Relaxed surfaces of Bi3Te2TlI6 (C2)

Miller indices refer to the conventional cell with roughly a = 12.7 Å, b = 12.7 Å, c = 12.5 Å, beta = 90.1°. A slab's termination, or an adsorbate's site, needn't be the most stable one. Unless it was free, the lattice is the bulk crystal's, which may come from another functional.

A (111) slab (12 Bi, 24 I, 8 Te and 4 Tl atoms), relaxed in r2SCAN+rVV10 with the first 18 atoms held:
48
Lattice="8.9633 0 0 0.0051 15.377 0 0 0 28.8101" pbc="T T F"
I 4.475 15.136 12.334
I 2.173 3.939 12.351
I 6.856 4.009 12.359
I 0.188 7.588 12.525
I 2.305 11.49 12.549
Te 8.956 15.367 12.487
I 4.347 7.566 12.551
I 6.729 11.696 12.644
Tl 4.542 2.526 14.307
Bi 8.92 10.187 14.503
I 0.208 5.037 15.963
I 6.787 0.781 16.108
Te 2.16 8.872 16.133
Te 6.726 8.851 16.119
I 4.417 12.73 16.054
Te 8.942 12.678 16.176
I 2.123 1.134 16.252
I 4.243 5.354 16.256
Bi 0.022 15.327 7.485
I 6.628 6.124 8.668
I 0.228 10.319 8.711
I 4.444 2.564 8.791
Te 8.945 2.495 8.898
I 2.308 6.465 8.863
I 4.289 10.487 8.916
Te 2.194 14.094 8.936
Te 6.779 14.08 8.951
Bi 4.571 5.179 10.558
Tl 6.749 8.928 10.563
Bi 2.294 9.008 10.607
Bi 2.119 1.223 10.741
Bi 6.842 1.208 10.743
Bi 8.929 12.878 10.788
Bi 2.053 11.251 17.867
Bi 6.862 11.274 17.874
Bi 4.479 15.269 17.882
Tl 6.722 3.819 17.952
Bi 8.835 7.651 17.998
Bi 2.129 3.863 18.076
I 4.445 10.034 19.723
Te 8.922 10.122 19.733
I 2.225 14.05 19.737
I 6.671 14.064 19.741
I 4.328 2.305 19.818
I 2.209 6.317 19.779
I 6.72 6.563 19.833
I 0.174 2.501 19.857
Tl 4.412 12.625 21.676

A (111) slab (12 Bi, 24 I, 8 Te and 4 Tl atoms), relaxed in r2SCAN+rVV10 with the first 16 atoms held:
48
Lattice="8.9633 0 0 0.0051 15.377 0 0 0 29.1247" pbc="T T F"
Bi 2.086 1.156 12.609
Bi 6.882 1.151 12.603
Bi 4.552 5.074 12.615
Bi 2.25 9.041 12.626
Tl 6.746 8.98 12.577
Bi 8.937 12.995 12.594
I 2.173 3.939 14.329
I 6.856 4.009 14.337
I 4.475 15.136 14.312
I 0.188 7.588 14.503
I 4.347 7.566 14.529
I 2.305 11.49 14.527
Te 8.956 15.367 14.465
I 6.729 11.696 14.622
Tl 4.542 2.526 16.285
Bi 8.92 10.187 16.481
I 8.85 12.748 7.374
Tl 4.426 7.842 8.783
Bi 8.957 15.097 9.171
I 6.594 6.172 10.576
I 4.45 2.596 10.734
I 0.257 10.26 10.67
I 4.31 10.432 10.744
I 2.231 6.416 10.848
Te 2.207 14.083 10.792
Te 6.748 14.062 10.819
Te 8.949 2.465 10.886
I 0.101 4.962 17.956
Te 6.683 8.887 18
I 4.404 12.826 17.98
I 4.523 5.399 18.126
Te 2.155 8.909 18.062
Te 8.934 12.694 18.09
I 6.799 1.087 18.229
I 2.086 1.208 18.211
Bi 2.501 4.065 19.644
Bi 8.79 7.72 19.842
Bi 6.78 11.318 19.845
Bi 2.049 11.296 19.86
Bi 4.462 15.21 19.934
Tl 7.702 3.251 20.733
I 6.713 6.263 21.55
I 4.463 9.976 21.505
I 4.451 2.523 21.616
I 2.236 14.091 21.645
I 2.137 6.202 21.67
Te 8.866 10.124 21.657
I 6.61 14.025 21.668

A (110) slab (12 Bi, 24 I, 8 Te and 4 Tl atoms), relaxed in r2SCAN+rVV10 with the first 24 atoms held:
48
Lattice="8.9633 0 0 -0.0242 12.477 0 0 0 32.5146" pbc="T T F"
I 4.441 1.532 11.783
Bi 4.552 4.63 11.844
Te 0.002 1.561 11.913
I 0.188 7.774 11.913
I 4.347 7.771 11.947
Bi 8.92 11.038 12.005
I 2.173 4.708 13.899
I 6.856 4.769 13.864
Bi 2.086 1.443 14.123
Bi 6.882 1.436 14.122
Te 2.16 10.92 14.096
Te 6.726 10.895 14.097
I 0.208 7.705 16.193
I 4.243 8.133 16.247
Bi 8.908 11.037 16.173
I 4.47 1.301 16.321
Te 8.951 1.578 16.311
Tl 4.542 4.699 16.312
Bi 2.22 7.843 18.504
Tl 6.716 7.765 18.5
I 2.276 10.941 18.621
I 6.7 11.163 18.578
I 2.123 4.702 18.703
I 6.787 4.331 18.792
Tl 4.451 4.598 7.223
I 4.269 7.849 7.234
I 0.227 7.629 7.292
Bi 2.159 7.899 9.49
Tl 6.736 8.059 9.528
I 6.643 4.466 9.651
I 2.26 4.625 9.705
I 2.261 10.877 9.695
I 6.708 11.311 9.865
I 4.406 1.476 20.685
Te 0.025 1.579 20.787
Bi 4.526 4.639 20.797
Bi 8.881 11.054 20.778
I 0.141 7.781 20.899
I 4.337 7.717 20.97
Te 6.694 10.902 22.912
Bi 2.118 1.512 22.985
Bi 6.79 1.517 22.952
I 2.242 4.619 22.988
I 6.651 4.679 22.995
Te 2.121 10.882 22.993
Bi 8.879 11.08 24.831
Te 8.899 1.52 25.145
I 4.526 1.339 25.174

A (100) slab (12 Bi, 24 I, 8 Te and 4 Tl atoms), relaxed in r2SCAN+rVV10:
48
Lattice="12.6967 0 0 0 12.4771 0 0 0 30.1547" pbc="T T F"
I 4.422 7.898 7.23
I 7.731 8.086 9.946
Tl 8.132 4.616 10.075
Bi 4.66 7.921 10.058
I 8.035 1.27 10.3
Te 1.534 1.481 10.35
I 4.797 4.646 10.309
I 1.568 7.74 10.46
I 4.688 10.907 10.495
Bi 11.075 1.281 10.647
Te 11.085 10.85 10.558
Bi 1.508 10.94 10.578
Bi 1.553 1.477 13.336
I 4.861 1.495 13.336
Tl 8.009 7.885 13.297
I 7.92 4.447 13.392
I 1.729 4.687 13.353
Bi 4.859 4.705 13.413
I 4.626 7.708 13.549
Te 1.623 10.903 13.492
Te 11.205 1.594 13.573
I 11.452 7.789 13.64
Bi 11.245 11.006 13.58
I 8.034 11.272 13.591
I 5.104 4.67 16.515
I 1.685 1.188 16.564
Bi 4.897 1.454 16.574
I 10.974 4.751 16.605
Te 4.857 10.865 16.581
Te 7.971 1.557 16.663
Bi 11.208 7.754 16.742
I 8.077 7.773 16.802
I 1.572 8.013 16.762
Bi 7.901 10.982 16.819
I 11.209 10.965 16.818
Tl 1.661 4.574 16.857
Bi 4.727 11.178 19.508
Bi 7.857 1.52 19.576
Te 4.736 1.61 19.597
I 11.036 1.552 19.66
I 7.917 4.72 19.695
I 11.146 7.814 19.846
Te 7.882 10.979 19.805
I 1.686 11.19 19.854
Bi 11.009 4.538 20.097
Tl 1.784 7.844 20.08
I 1.382 4.374 20.209
I 10.77 4.562 22.925

A (101) slab (18 Bi, 36 I, 12 Te and 6 Tl atoms), relaxed in r2SCAN+rVV10 with the first 32 atoms held:
72
Lattice="12.6967 0 0 0 17.7961 0 0 0 27.9296" pbc="T T F"
I 11.373 4.499 11.727
I 4.605 4.601 11.707
Tl 8.006 4.616 11.703
Te 11.126 9.026 11.744
Te 4.777 13.534 11.749
I 11.128 13.54 11.666
Tl 1.658 0.148 11.79
I 10.954 0.162 11.786
I 4.779 9.02 11.827
Bi 1.459 9.075 11.89
I 7.944 11.078 13.776
Te 1.544 6.83 13.938
I 1.497 15.306 13.875
I 8.032 15.846 13.859
Bi 11.167 2.419 13.971
Bi 11.205 6.982 13.959
Bi 11.205 11.066 13.971
Te 1.544 11.217 13.991
Bi 11.167 15.628 13.958
I 8.032 2.202 14.071
I 1.497 2.742 14.055
I 7.944 6.97 14.154
Bi 1.459 8.972 16.039
Tl 1.658 0.104 16.139
I 10.954 0.089 16.144
I 4.779 9.028 16.103
Te 4.777 4.514 16.18
Te 11.126 9.022 16.186
I 4.605 13.447 16.222
Tl 8.006 13.432 16.227
I 11.373 13.549 16.203
I 11.128 4.508 16.263
I 4.891 0.143 7.274
Tl 1.398 9.023 7.273
I 4.686 9.011 7.295
I 4.899 4.67 7.354
Te 4.826 13.497 7.369
Bi 7.744 13.541 7.651
I 1.839 2.385 9.315
I 7.932 2.239 9.379
Bi 4.863 2.284 9.41
I 1.739 15.533 9.366
I 1.595 6.761 9.544
Bi 4.868 6.777 9.521
I 7.785 7.182 9.476
Te 7.877 11.319 9.541
Bi 4.696 15.672 9.537
Te 7.936 15.689 9.543
I 1.581 11.387 9.564
Bi 4.805 11.44 9.625
I 5.08 0.184 11.732
Bi 7.783 13.528 11.692
I 5.08 0.067 16.198
Bi 7.783 4.52 16.238
Bi 4.805 6.608 18.304
Bi 4.696 2.376 18.393
Te 7.936 2.358 18.387
I 1.581 6.66 18.366
Te 7.877 6.728 18.389
I 1.595 11.287 18.386
Bi 4.868 11.271 18.408
I 7.785 10.866 18.453
Bi 4.863 15.764 18.519
I 1.739 2.514 18.563
I 1.839 15.662 18.615
I 7.932 15.809 18.55
Bi 7.744 4.507 20.278
Te 4.826 4.551 20.56
I 4.686 9.037 20.634
I 4.899 13.378 20.576
I 4.891 0.108 20.656
Tl 1.398 9.025 20.657

A (010) slab (12 Bi, 24 I, 8 Te and 4 Tl atoms), relaxed in r2SCAN+rVV10 with the first 12 atoms held:
48
Lattice="12.6553 0 0 -0.0343 12.477 0 0 0 27.2452" pbc="T T F"
I 7.717 4.707 13.578
Tl 11.098 4.703 13.605
Tl 1.523 7.774 13.605
I 4.904 7.77 13.578
I 11.058 1.305 13.667
Te 4.782 1.557 13.718
Te 7.839 10.92 13.718
I 1.563 11.172 13.667
Bi 7.819 1.443 13.803
I 1.785 4.34 13.765
I 10.836 8.137 13.765
Bi 4.802 11.034 13.803
Tl 4.547 4.641 6.698
Tl 8.133 7.946 7.062
Te 11.008 1.516 7.433
I 7.995 4.693 7.392
I 4.629 8.092 7.422
Te 1.502 10.966 7.449
I 4.54 1.451 7.512
I 1.366 4.692 7.512
I 11.338 7.783 7.517
Bi 1.453 1.665 7.608
Bi 11.274 10.896 7.6
I 4.721 4.772 10.309
I 10.944 4.768 10.263
I 1.641 7.768 10.271
Bi 11.079 1.477 10.384
I 7.738 1.635 10.393
Bi 7.884 4.711 10.44
Bi 4.681 7.882 10.412
I 4.715 11.015 10.429
Te 1.466 1.646 10.546
I 7.88 7.872 10.466
Te 11.052 10.9 10.533
Bi 1.448 11.087 10.488
Bi 4.872 1.46 16.647
Bi 1.661 4.571 16.648
Bi 10.905 7.971 16.657
Te 7.888 1.625 16.775
Te 4.679 10.919 16.782
I 4.654 4.761 16.872
I 7.949 7.764 16.935
I 1.564 1.601 16.993
I 11.142 4.733 17.033
I 1.474 7.762 17.033
I 11.028 10.907 17.032
Bi 7.698 11.078 16.986
I 7.388 11.377 19.878

A (112) slab (18 Bi, 36 I, 12 Te and 6 Tl atoms), relaxed in r2SCAN+rVV10 with the first 42 atoms held:
72
Lattice="8.9633 0 0 0.0344 21.8611 0 0 0 32.526" pbc="T T F"
I 4.499 6.278 12.283
I 0.267 17.409 12.346
Te 0.017 6.446 12.504
Bi 4.582 11.855 12.451
Bi 8.944 0.89 12.682
I 4.302 17.61 12.727
I 2.203 10.215 13.691
I 6.885 10.278 13.721
Tl 6.775 15.552 13.715
Bi 2.279 15.593 13.781
Te 2.219 20.969 13.782
Te 6.785 20.954 13.762
I 4.441 2.772 14.991
Te 8.966 2.682 15.089
Tl 4.571 8.231 15.065
I 0.217 13.599 15.068
I 4.376 13.569 15.085
Bi 8.967 19.333 15.066
I 6.817 5.987 16.182
Bi 2.086 0.802 16.258
Bi 6.882 0.8 16.251
I 2.153 6.272 16.435
I 2.334 17.27 16.389
I 6.759 17.433 16.547
I 4.504 20.78 17.399
I 0.238 10.049 17.461
Bi 4.552 4.495 17.567
Te 8.985 20.947 17.62
I 4.272 10.25 17.843
Bi 8.949 15.391 17.798
I 2.173 2.855 18.806
I 6.856 2.918 18.836
Tl 6.746 8.192 18.831
Bi 2.25 8.233 18.897
Te 2.19 13.609 18.898
Te 6.755 13.594 18.877
I 4.446 17.274 20.107
Tl 4.542 0.871 20.18
I 0.188 6.239 20.184
I 4.347 6.209 20.201
Bi 8.937 11.973 20.182
Te 8.971 17.184 20.205
I 0.283 3.007 7.318
I 4.441 3.109 7.562
Bi 0.041 8.228 7.779
Tl 6.823 0.81 8.249
Te 2.209 6.543 8.663
Te 6.796 6.519 8.691
Bi 2.537 1.259 8.959
I 0.389 21.026 9.844
Bi 8.91 4.787 9.948
I 4.472 10.05 9.855
Te 8.976 10.068 10.029
I 4.494 21.302 10.225
I 6.649 13.412 11.012
I 6.765 2.868 11.073
I 2.381 2.968 11.343
Bi 2.142 8.204 11.273
Bi 6.882 8.208 11.297
I 2.375 13.703 11.283
I 2.217 9.952 21.378
Bi 2.056 15.255 21.353
Bi 6.929 15.266 21.366
I 2.237 20.615 21.432
I 6.8 10.235 21.48
I 6.797 20.542 21.465
Bi 4.476 18.985 22.463
I 4.469 13.476 22.634
Te 8.968 13.576 22.74
I 6.686 17.201 24.038
I 2.273 17.276 24.059
Tl 4.445 15.213 25.362

A (11-1) slab (12 Bi, 24 I, 8 Te and 4 Tl atoms), relaxed in r2SCAN+rVV10 with the first 24 atoms held:
48
Lattice="8.9633 0 0 -0.0536 15.3486 0 0 0 30.2768" pbc="T T F"
Bi 2.22 8.941 12.232
Tl 4.542 5.11 12.288
Tl 6.716 8.876 12.274
Bi 2.086 1.188 12.413
Bi 6.882 1.182 12.416
Bi 8.891 12.96 12.377
Te 8.951 2.575 14.11
Te 2.131 14.086 14.143
I 2.123 6.508 14.228
I 0.158 10.257 14.208
I 4.317 10.274 14.237
Te 6.697 14.066 14.158
I 4.47 2.356 14.28
I 6.787 6.259 14.516
Bi 8.932 0.045 15.761
Bi 4.523 7.665 15.988
I 6.827 8.957 17.547
I 4.214 13.079 17.516
I 6.724 1.552 17.639
I 2.144 8.927 17.611
I 4.412 5.114 17.747
I 0.179 12.7 17.723
I 2.3 1.396 17.804
Te 8.936 5.213 17.836
I 2.537 0.915 6.772
Bi 4.231 2.184 8.681
I 2.177 3.716 10.004
I 6.804 3.602 10.235
I 4.244 7.846 10.247
I 4.411 15.164 10.386
Te 0.009 0.011 10.562
I 2.174 11.489 10.604
I 0.248 7.321 10.697
I 6.552 11.844 10.708
Bi 8.935 2.689 19.502
Bi 2.086 6.431 19.591
Bi 6.809 6.424 19.581
Bi 2.253 14.112 19.644
Tl 4.497 10.468 19.664
Tl 6.64 13.939 19.677
I 4.328 0.257 21.335
Te 6.726 3.9 21.32
Te 8.91 7.755 21.347
Te 2.152 3.926 21.38
I 1.978 11.713 21.41
I 0.12 0.175 21.501
I 4.465 7.58 21.559
Bi 8.909 5.178 22.763

A (011) slab (18 Bi, 36 I, 12 Te and 6 Tl atoms), relaxed in r2SCAN+rVV10 with the first 39 atoms held:
72
Lattice="12.6553 0 0 -0.0343 17.8012 0 0 0 31.9391" pbc="T T F"
I 4.757 11.114 11.68
I 4.508 15.827 11.852
I 1.623 13.515 13.524
Bi 4.876 4.471 13.617
I 1.785 8.638 13.594
I 1.496 4.48 13.737
I 7.717 9.029 13.725
Tl 11.098 9.007 13.741
Te 1.546 0.01 13.805
Te 7.886 4.516 13.777
Bi 4.68 13.468 13.77
Bi 11.164 0.029 13.945
I 7.924 0.223 13.948
I 7.864 13.256 13.859
I 4.731 2.053 15.81
Bi 1.614 6.679 15.919
I 4.67 6.926 15.876
Tl 1.523 11.159 15.93
I 4.904 11.175 15.909
Bi 1.491 2.052 16.004
Te 11.11 2.192 16.026
I 4.797 15.612 16.008
Te 11.062 15.572 15.97
Bi 1.418 15.731 16.018
I 11.084 6.586 16.129
I 10.836 11.299 16.302
I 8.112 4.11 18.044
I 7.951 8.987 17.974
Bi 11.169 17.744 18.067
I 1.389 4.501 18.175
Tl 4.77 4.479 18.19
Bi 11.007 8.94 18.22
Te 1.524 17.789 18.227
I 7.789 17.753 18.187
I 1.537 8.728 18.309
Te 7.839 13.283 18.254
Bi 4.802 13.303 18.395
I 1.563 13.497 18.398
I 11.024 15.326 20.26
I 10.861 15.996 6.953
I 11.441 2.497 7.283
Bi 10.763 0.217 8.939
I 7.77 0.357 9.003
I 7.581 13.191 9.137
Te 7.972 4.522 9.39
I 7.981 8.959 9.367
Tl 4.304 13.544 9.486
Bi 5.104 4.527 9.562
I 11.439 15.869 11.244
Bi 8.02 11.246 11.447
I 10.915 11.585 11.441
Te 4.761 2.362 11.478
Te 4.942 6.767 11.493
Tl 8.051 15.658 11.478
I 10.988 2.527 11.589
Bi 7.867 6.695 11.611
Bi 7.934 2.393 11.701
I 10.781 6.752 20.27
Te 4.765 15.521 20.326
Te 4.768 11.027 20.396
I 11.074 11.018 20.39
Bi 7.768 15.34 20.385
I 11.25 2.15 20.463
Tl 7.485 6.651 20.474
Bi 7.857 11.111 20.531
Bi 8.341 2.185 20.568
Bi 4.918 13.026 22.548
I 7.823 0.047 22.597
Te 7.85 13.257 22.644
I 8.183 4.2 22.665
I 7.787 9.007 22.708
I 4.608 11.19 24.743

A (021) slab (12 Bi, 24 I, 8 Te and 4 Tl atoms), relaxed in r2SCAN+rVV10 with the first 24 atoms held:
48
Lattice="12.6553 0 0 -6.362 13.9992 0 0 0 29.9702" pbc="T T F"
Te 4.769 0.756 12.937
Bi 7.78 0.923 12.932
I 1.785 7.426 12.888
Tl -1.558 7.823 12.91
I 7.717 7.838 12.888
I 11.159 0.806 12.96
Bi 4.876 3.482 14.235
I 1.496 3.529 14.345
Tl 1.523 10.559 14.302
I 4.904 10.567 14.277
Te 7.886 3.576 14.372
I -1.819 10.81 14.61
I 4.67 6.528 15.596
Bi 1.614 6.308 15.715
Te -4.816 13.312 15.83
I -1.571 6.287 15.944
I 1.563 13.56 15.899
Bi 4.802 13.375 15.957
I 7.951 9.149 16.93
I 4.731 1.887 17.082
Te 11.11 2.088 17.242
Bi -1.648 9.183 17.178
Bi 1.491 1.948 17.266
I 1.537 9.01 17.33
I -4.765 10.575 7.238
I 7.931 6.442 8.819
I 4.713 13.594 8.839
Bi 7.992 9.453 9.831
Te 7.84 2.21 10.15
I 4.723 9.309 10.058
I -1.712 9.637 10.096
Bi 4.99 2.239 10.393
I 1.529 12.128 11.296
Bi 4.717 12.063 11.274
Te 4.801 4.982 11.523
I -4.858 12.088 11.483
Bi 7.739 5.083 11.603
Tl 5.044 4.852 18.482
I 1.797 5.034 18.602
I -1.607 11.848 18.631
Te 4.768 11.837 18.586
Bi -4.81 11.941 18.614
Tl 7.77 7.604 19.937
I -1.712 7.704 19.857
Bi 11.329 0.378 20.04
Te 1.615 0.633 20.015
I 7.701 10.426 21.303
I 4.761 13.316 22.73
